Relaxed point defects in HfMo2Al4 (I4/mmm)

Each is one defect in a periodic cell, named by the atoms that it adds and removes. Nearby atoms may have rearranged, and its site needn't be the most stable one. Unless it was free, the lattice is the bulk crystal's, which may come from another functional.

One Hf vacancy (Al32Hf7Mo16), relaxed in r2SCAN:
55
Lattice="0 0 10.5166 6.5741 -6.5741 -5.2583 6.5741 6.5741 5.2583" pbc="T T T"
Al 5.277 -5.277 -2.561
Hf 3.287 -3.287 -2.629
Mo 6.574 -3.262 -1.304
Al 4.58 -4.58 0
Al 4.47 -2.03 0
Al 8.679 -2.03 0
Al 1.74 -1.74 0
Hf 6.574 0 0
Mo 6.574 -3.262 1.304
Mo 3.312 0 1.326
Mo 9.837 0 1.326
Al 5.277 -5.277 2.561
Hf 3.287 -3.287 2.629
Al 5.288 -1.286 2.629
Al 7.86 -1.286 2.629
Al 5.288 1.286 2.629
Al 7.86 1.286 2.629
Hf 3.287 3.287 2.629
Al 1.297 -1.297 2.697
Al 1.297 1.297 2.697
Mo 6.574 -3.262 3.933
Mo 6.574 3.262 3.933
Mo 3.313 0 3.954
Mo 9.836 0 3.954
Al 4.834 -4.834 5.258
Al 4.544 -2.105 5.258
Al 8.604 -2.105 5.258
Al 1.994 -1.994 5.258
Hf 0 0 5.258
Hf 6.574 0 5.258
Al 1.994 1.994 5.258
Al 4.544 2.105 5.258
Al 8.604 2.105 5.258
Al 4.834 4.834 5.258
Mo 6.574 -3.262 6.584
Mo 3.313 0 6.563
Mo 9.836 0 6.563
Mo 6.574 3.262 6.584
Al 1.297 -1.297 7.82
Al 1.297 1.297 7.82
Al 5.288 -1.286 7.887
Al 7.86 -1.286 7.887
Al 5.288 1.286 7.887
Al 7.86 1.286 7.887
Hf 3.287 3.287 7.887
Al 5.277 5.277 7.955
Mo 3.312 0 9.191
Mo 9.837 0 9.191
Mo 6.574 3.262 9.212
Al 1.74 1.74 10.517
Al 4.47 2.03 10.517
Al 8.679 2.03 10.517
Al 4.58 4.58 10.517
Mo 6.574 3.262 11.821
Al 5.277 5.277 13.078

One Mo vacancy (Al32Hf8Mo15), relaxed in r2SCAN:
55
Lattice="0 0 10.5166 6.5741 -6.5741 -5.2583 6.5741 6.5741 5.2583" pbc="T T T"
Al 5.301 -5.229 -2.636
Al 7.847 -5.229 -2.636
Mo 6.574 -3.287 -1.346
Al 2.013 -2.004 0.002
Al 4.579 -1.994 -0.002
Al 8.57 -1.994 -0.002
Al 11.135 -2.004 0.002
Mo 6.574 -3.287 1.315
Mo 3.255 0.032 1.315
Mo 9.893 0.032 1.315
Al 1.28 -1.261 2.63
Al 5.281 -1.292 2.631
Al 7.868 -1.292 2.631
Al 11.868 -1.261 2.63
Al 5.291 1.274 2.627
Al 7.857 1.274 2.627
Hf 3.33 3.287 2.684
Hf 9.818 3.287 2.684
Mo 3.279 -0.008 3.944
Mo 9.87 -0.008 3.944
Mo 6.574 3.287 3.944
Mo 6.574 -3.287 3.976
Hf 6.574 0.043 5.204
Al 4.632 -4.56 5.265
Al 8.516 -4.56 5.265
Al 2.026 -2.007 5.257
Al 4.632 -2.014 5.265
Al 8.516 -2.014 5.265
Al 11.122 -2.007 5.257
Al 1.996 1.994 5.256
Al 4.561 2.004 5.26
Al 8.587 2.004 5.26
Al 11.153 1.994 5.256
Mo 3.319 -0.032 6.573
Mo 9.829 -0.032 6.573
Mo 6.574 3.287 6.578
Al 1.283 -1.274 7.886
Al 5.301 -1.345 7.881
Al 7.847 -1.345 7.881
Al 11.865 -1.274 7.886
Al 1.294 1.292 7.889
Al 5.294 1.261 7.888
Al 7.854 1.261 7.888
Al 11.855 1.292 7.889
Hf 3.316 3.287 7.884
Hf 9.833 3.287 7.884
Mo 3.296 0.008 9.202
Mo 9.853 0.008 9.202
Mo 6.574 3.287 9.202
Hf 6.574 0.029 10.52
Al 4.548 2.007 10.516
Al 8.6 2.007 10.516
Hf 6.574 6.545 10.52
Mo 6.574 3.287 11.826
Hf 6.574 6.531 15.72

One Al vacancy (Al31Hf8Mo16), relaxed in r2SCAN:
55
Lattice="0 0 10.5166 6.5741 -6.5741 -5.2583 6.5741 6.5741 5.2583" pbc="T T T"
Al 5.299 -5.289 -2.616
Mo 6.582 -3.295 -1.311
Al 4.573 -2.023 0
Al 8.565 -1.967 0
Mo 6.582 -3.295 1.311
Mo 3.289 -0.046 1.302
Mo 9.852 0.001 1.319
Al 5.299 -5.289 2.616
Al 1.285 -1.275 2.643
Al 5.285 -1.289 2.629
Al 1.321 1.321 2.584
Al 5.269 1.284 2.605
Al 7.847 1.272 2.629
Hf 9.854 3.279 2.629
Al 7.858 -1.305 2.654
Hf 3.317 3.317 2.698
Mo 3.279 0.008 3.947
Mo 6.575 3.278 3.939
Mo 6.528 -3.285 3.956
Mo 9.841 -0.021 3.953
Al 8.655 -2.301 5.258
Al 4.551 -2.001 5.258
Hf 6.661 -0.089 5.258
Hf 0.032 0.032 5.258
Al 2.028 2.028 5.258
Al 4.607 1.991 5.258
Al 8.573 1.994 5.258
Al 11.141 1.983 5.258
Al 4.631 4.631 5.258
Al 8.562 4.564 5.258
Mo 6.528 -3.285 6.56
Mo 3.279 0.008 6.57
Mo 9.841 -0.021 6.564
Mo 6.575 3.278 6.577
Hf 3.317 3.317 7.818
Al 1.285 -1.275 7.874
Al 5.285 -1.289 7.887
Al 7.858 -1.305 7.863
Al 1.321 1.321 7.932
Al 5.269 1.284 7.912
Al 7.847 1.272 7.887
Hf 9.854 3.279 7.887
Al 5.301 5.301 7.889
Mo 3.289 -0.046 9.215
Mo 9.852 0.001 9.198
Mo 6.553 3.267 9.211
Hf 6.485 0.087 10.517
Hf 0.225 0.225 10.517
Al 8.568 1.999 10.517
Al 11.138 1.988 10.517
Al 4.273 2.081 10.517
Al 4.606 4.606 10.517
Al 8.557 4.567 10.517
Mo 6.553 3.267 11.822
Al 5.301 5.301 13.144
